Relaxed structures from a DFT study of HCHO adsorbed on bare Mo(110)

They can include metastable forms and reference structures, such as a clean host or a free molecule. Learned potentials proposed many of the starting structures, and made any amorphous part.

A slab (CH2Mo64O), relaxed in r2SCAN+rVV10 with the first 32 atoms held:
68
Lattice="10.8912 0 0 -3.6304 10.2683 0 0 0 24" pbc="T T F"
Mo 0.908 1.284 5
Mo 3.63 1.284 5
Mo 6.353 1.284 5
Mo 9.076 1.284 5
Mo 0 3.851 5
Mo 2.723 3.851 5
Mo 5.446 3.851 5
Mo 8.168 3.851 5
Mo -0.908 6.418 5
Mo 1.815 6.418 5
Mo 4.538 6.418 5
Mo 7.261 6.418 5
Mo -1.815 8.985 5
Mo 0.908 8.985 5
Mo 3.63 8.985 5
Mo 6.353 8.985 5
Mo 0 0 7.223
Mo 2.723 0 7.223
Mo 5.446 0 7.223
Mo 8.168 0 7.223
Mo -0.908 2.567 7.223
Mo 1.815 2.567 7.223
Mo 4.538 2.567 7.223
Mo 7.261 2.567 7.223
Mo -1.815 5.134 7.223
Mo 0.908 5.134 7.223
Mo 3.63 5.134 7.223
Mo 6.353 5.134 7.223
Mo -2.723 7.701 7.223
Mo 0 7.701 7.223
Mo 2.723 7.701 7.223
Mo 5.446 7.701 7.223
Mo 9.074 1.285 9.444
Mo 5.458 3.881 9.425
Mo -1.819 8.958 9.434
Mo 0.919 1.277 9.469
Mo 3.625 1.28 9.458
Mo 6.344 1.283 9.454
Mo 0.016 3.844 9.455
Mo 2.725 3.847 9.47
Mo 8.175 3.851 9.452
Mo -0.903 6.412 9.455
Mo 1.814 6.416 9.457
Mo 4.533 6.423 9.458
Mo 7.263 6.419 9.458
Mo 0.903 8.982 9.456
Mo 3.616 8.991 9.459
Mo 6.347 8.985 9.461
Mo 8.127 0.025 11.585
Mo -0.88 2.543 11.585
Mo 4.609 2.62 11.581
Mo 7.286 2.562 11.575
Mo -1.808 5.13 11.579
Mo 0.931 5.11 11.589
Mo 3.624 5.141 11.59
Mo 6.352 5.154 11.576
Mo -2.714 7.7 11.579
Mo -0.002 7.707 11.589
Mo 2.705 7.719 11.584
Mo 5.446 7.689 11.586
Mo -0.916 10.219 11.631
Mo 7.217 10.25 11.562
Mo 5.398 0.031 11.658
Mo 1.784 2.545 11.68
O 2.653 1.255 13.24
C 4.083 1.256 13.319
H 4.409 2.307 13.627
H 4.427 0.625 14.146

A slab (CH2Mo64O), relaxed in r2SCAN+rVV10 with the first 32 atoms held:
68
Lattice="10.8912 0 0 -3.6304 10.2683 0 0 0 24" pbc="T T F"
Mo 0.908 1.284 5
Mo 3.63 1.284 5
Mo 6.353 1.284 5
Mo 9.076 1.284 5
Mo 0 3.851 5
Mo 2.723 3.851 5
Mo 5.446 3.851 5
Mo 8.168 3.851 5
Mo -0.908 6.418 5
Mo 1.815 6.418 5
Mo 4.538 6.418 5
Mo 7.261 6.418 5
Mo -1.815 8.985 5
Mo 0.908 8.985 5
Mo 3.63 8.985 5
Mo 6.353 8.985 5
Mo 0 0 7.223
Mo 2.723 0 7.223
Mo 5.446 0 7.223
Mo 8.168 0 7.223
Mo -0.908 2.567 7.223
Mo 1.815 2.567 7.223
Mo 4.538 2.567 7.223
Mo 7.261 2.567 7.223
Mo -1.815 5.134 7.223
Mo 0.908 5.134 7.223
Mo 3.63 5.134 7.223
Mo 6.353 5.134 7.223
Mo -2.723 7.701 7.223
Mo 0 7.701 7.223
Mo 2.723 7.701 7.223
Mo 5.446 7.701 7.223
Mo 6.378 1.305 9.425
Mo 2.725 3.849 9.444
Mo -0.931 6.405 9.434
Mo 0.918 1.272 9.459
Mo 3.633 1.275 9.455
Mo 9.082 1.281 9.458
Mo 0.002 3.844 9.461
Mo 5.444 3.857 9.452
Mo 8.169 3.853 9.458
Mo 1.805 6.427 9.469
Mo 4.526 6.431 9.455
Mo 7.254 6.42 9.455
Mo -1.815 8.979 9.456
Mo 0.907 8.978 9.458
Mo 3.626 8.985 9.47
Mo 6.352 8.983 9.457
Mo 5.472 0.084 11.581
Mo 1.852 2.536 11.585
Mo 4.524 2.589 11.575
Mo 7.279 2.572 11.576
Mo 9.972 2.564 11.586
Mo 0.905 5.087 11.562
Mo 6.347 5.139 11.579
Mo 9.072 5.142 11.579
Mo 3.599 5.151 11.585
Mo -2.717 7.701 11.588
Mo -0.043 7.677 11.631
Mo 5.415 7.715 11.589
Mo -3.608 10.258 11.584
Mo 4.546 10.264 11.59
Mo 2.712 7.665 11.68
Mo -0.863 10.234 11.657
O 1.207 8.053 13.241
C 0.732 9.401 13.319
H 1.613 10.058 13.628
H 0.019 9.514 14.144

A slab (CH2Mo64O), relaxed in rev-vdW-DF2 with the first 32 atoms held:
68
Lattice="10.9054 0 0 -3.6351 10.2817 0 0 0 24.0312" pbc="T T F"
Mo 0.909 1.286 5.007
Mo 3.635 1.286 5.007
Mo 6.361 1.286 5.007
Mo 9.088 1.286 5.007
Mo 0 3.856 5.007
Mo 2.727 3.856 5.007
Mo 5.453 3.856 5.007
Mo 8.179 3.856 5.007
Mo -0.909 6.426 5.007
Mo 1.817 6.426 5.007
Mo 4.544 6.426 5.007
Mo 7.27 6.426 5.007
Mo -1.817 8.997 5.007
Mo 0.909 8.997 5.007
Mo 3.635 8.997 5.007
Mo 6.361 8.997 5.007
Mo 0 0 7.232
Mo 2.727 0 7.232
Mo 5.453 0 7.232
Mo 8.179 0 7.232
Mo -0.909 2.57 7.232
Mo 1.817 2.57 7.232
Mo 4.544 2.57 7.232
Mo 7.27 2.57 7.232
Mo -1.817 5.141 7.232
Mo 0.909 5.141 7.232
Mo 3.635 5.141 7.232
Mo 6.361 5.141 7.232
Mo -2.727 7.711 7.232
Mo 0 7.711 7.232
Mo 2.727 7.711 7.232
Mo 5.453 7.711 7.232
Mo 3.622 1.253 9.433
Mo 7.275 6.453 9.443
Mo 0.902 1.284 9.462
Mo 6.359 1.289 9.48
Mo 9.07 1.292 9.467
Mo 0.002 3.854 9.455
Mo 2.736 3.855 9.467
Mo 5.458 3.858 9.469
Mo 8.166 3.862 9.48
Mo -0.902 6.426 9.47
Mo 1.833 6.419 9.47
Mo 4.549 6.429 9.466
Mo -1.819 8.995 9.468
Mo 0.914 8.991 9.468
Mo 3.636 8.998 9.467
Mo 6.356 9.002 9.466
Mo 8.155 0.025 11.603
Mo 10.898 0.005 11.592
Mo 4.474 2.513 11.591
Mo 1.788 2.573 11.589
Mo 9.969 2.593 11.6
Mo 0.951 5.116 11.6
Mo -1.775 5.161 11.575
Mo 6.37 5.192 11.637
Mo 0 7.721 11.598
Mo 2.745 7.691 11.598
Mo 5.456 7.707 11.602
Mo 8.172 7.714 11.592
Mo -0.908 10.261 11.589
Mo 1.822 10.272 11.603
Mo 7.298 2.594 11.695
Mo 3.68 5.108 11.67
C 4.987 3.878 13.334
O 6.424 3.887 13.26
H 4.66 2.821 13.647
H 4.634 4.519 14.161

A slab (CH2Mo64O), relaxed in vdW-DF2 with the first 32 atoms held:
68
Lattice="11.1831 0 0 -3.7277 10.5435 0 0 0 24.6432" pbc="T T F"
Mo 0.932 1.318 5.134
Mo 3.727 1.318 5.134
Mo 6.523 1.318 5.134
Mo 9.319 1.318 5.134
Mo 0 3.954 5.134
Mo 2.796 3.954 5.134
Mo 5.592 3.954 5.134
Mo 8.387 3.954 5.134
Mo -0.932 6.59 5.134
Mo 1.864 6.59 5.134
Mo 4.66 6.59 5.134
Mo 7.456 6.59 5.134
Mo -1.864 9.226 5.134
Mo 0.932 9.226 5.134
Mo 3.727 9.226 5.134
Mo 6.523 9.226 5.134
Mo 0 0 7.417
Mo 2.796 0 7.417
Mo 5.592 0 7.417
Mo 8.387 0 7.417
Mo -0.932 2.636 7.417
Mo 1.864 2.636 7.417
Mo 4.66 2.636 7.417
Mo 7.456 2.636 7.417
Mo -1.864 5.272 7.417
Mo 0.932 5.272 7.417
Mo 3.727 5.272 7.417
Mo 6.523 5.272 7.417
Mo -2.796 7.907 7.417
Mo 0 7.907 7.417
Mo 2.796 7.907 7.417
Mo 5.592 7.907 7.417
Mo 0.921 1.318 9.707
Mo 3.711 1.281 9.669
Mo 6.514 1.325 9.728
Mo 9.296 1.326 9.71
Mo -0.001 3.95 9.699
Mo 2.808 3.954 9.717
Mo 5.594 3.954 9.728
Mo 8.372 3.96 9.721
Mo -0.923 6.59 9.713
Mo 1.885 6.58 9.716
Mo 4.669 6.588 9.719
Mo 7.465 6.624 9.675
Mo -1.865 9.224 9.71
Mo 0.936 9.221 9.71
Mo 3.728 9.225 9.714
Mo 6.517 9.233 9.71
Mo 5.583 -0.001 11.894
Mo 8.357 0.029 11.899
Mo 11.171 0.005 11.889
Mo 1.836 2.623 11.884
Mo 4.556 2.579 11.909
Mo 10.201 2.663 11.897
Mo 0.965 5.238 11.898
Mo -1.816 5.299 11.874
Mo 6.57 5.364 11.915
Mo -2.799 7.925 11.885
Mo 0 7.92 11.894
Mo 2.817 7.876 11.896
Mo 5.601 7.896 11.9
Mo -0.927 10.522 11.885
Mo 7.484 2.648 11.995
Mo 3.717 5.232 11.985
O 6.493 3.96 13.526
C 5.043 3.857 13.75
H 4.701 4.718 14.341
H 4.835 2.96 14.36

A slab (CH2Mo64O), relaxed in RPBE with the first 32 atoms held:
68
Lattice="10.9969 0 0 -3.6656 10.3679 0 0 0 24.2328" pbc="T T F"
Mo 0.917 1.297 5.049
Mo 3.665 1.297 5.049
Mo 6.415 1.297 5.049
Mo 9.164 1.297 5.049
Mo 0 3.888 5.049
Mo 2.749 3.888 5.049
Mo 5.499 3.888 5.049
Mo 8.247 3.888 5.049
Mo -0.917 6.48 5.049
Mo 1.833 6.48 5.049
Mo 4.582 6.48 5.049
Mo 7.331 6.48 5.049
Mo -1.833 9.072 5.049
Mo 0.917 9.072 5.049
Mo 3.665 9.072 5.049
Mo 6.415 9.072 5.049
Mo 0 0 7.293
Mo 2.749 0 7.293
Mo 5.499 0 7.293
Mo 8.247 0 7.293
Mo -0.917 2.592 7.293
Mo 1.833 2.592 7.293
Mo 4.582 2.592 7.293
Mo 7.331 2.592 7.293
Mo -1.833 5.184 7.293
Mo 0.917 5.184 7.293
Mo 3.665 5.184 7.293
Mo 6.415 5.184 7.293
Mo -2.749 7.776 7.293
Mo 0 7.776 7.293
Mo 2.749 7.776 7.293
Mo 5.499 7.776 7.293
Mo 0.909 1.295 9.545
Mo 3.652 1.264 9.516
Mo 0.002 3.886 9.537
Mo 2.758 3.887 9.549
Mo 4.588 6.483 9.549
Mo 7.336 6.506 9.527
Mo 6.41 9.078 9.548
Mo 6.411 1.3 9.564
Mo 9.145 1.304 9.551
Mo 5.504 3.892 9.552
Mo 8.235 3.894 9.564
Mo -0.909 6.48 9.553
Mo 1.85 6.472 9.554
Mo -1.835 9.07 9.551
Mo 0.921 9.066 9.551
Mo 3.666 9.073 9.55
Mo 8.223 0.028 11.697
Mo 10.988 0.004 11.685
Mo 4.512 2.543 11.69
Mo 1.805 2.596 11.682
Mo 10.055 2.615 11.693
Mo -1.789 5.205 11.667
Mo 0.959 5.158 11.693
Mo 6.418 5.225 11.741
Mo 0.001 7.787 11.692
Mo 2.769 7.755 11.691
Mo 5.501 7.767 11.694
Mo 8.241 7.778 11.685
Mo -0.916 10.348 11.682
Mo 1.838 10.362 11.695
Mo 7.361 2.619 11.79
Mo 3.713 5.147 11.768
O 6.487 3.932 13.398
C 5.046 3.91 13.461
H 4.723 2.852 13.764
H 4.681 4.544 14.287
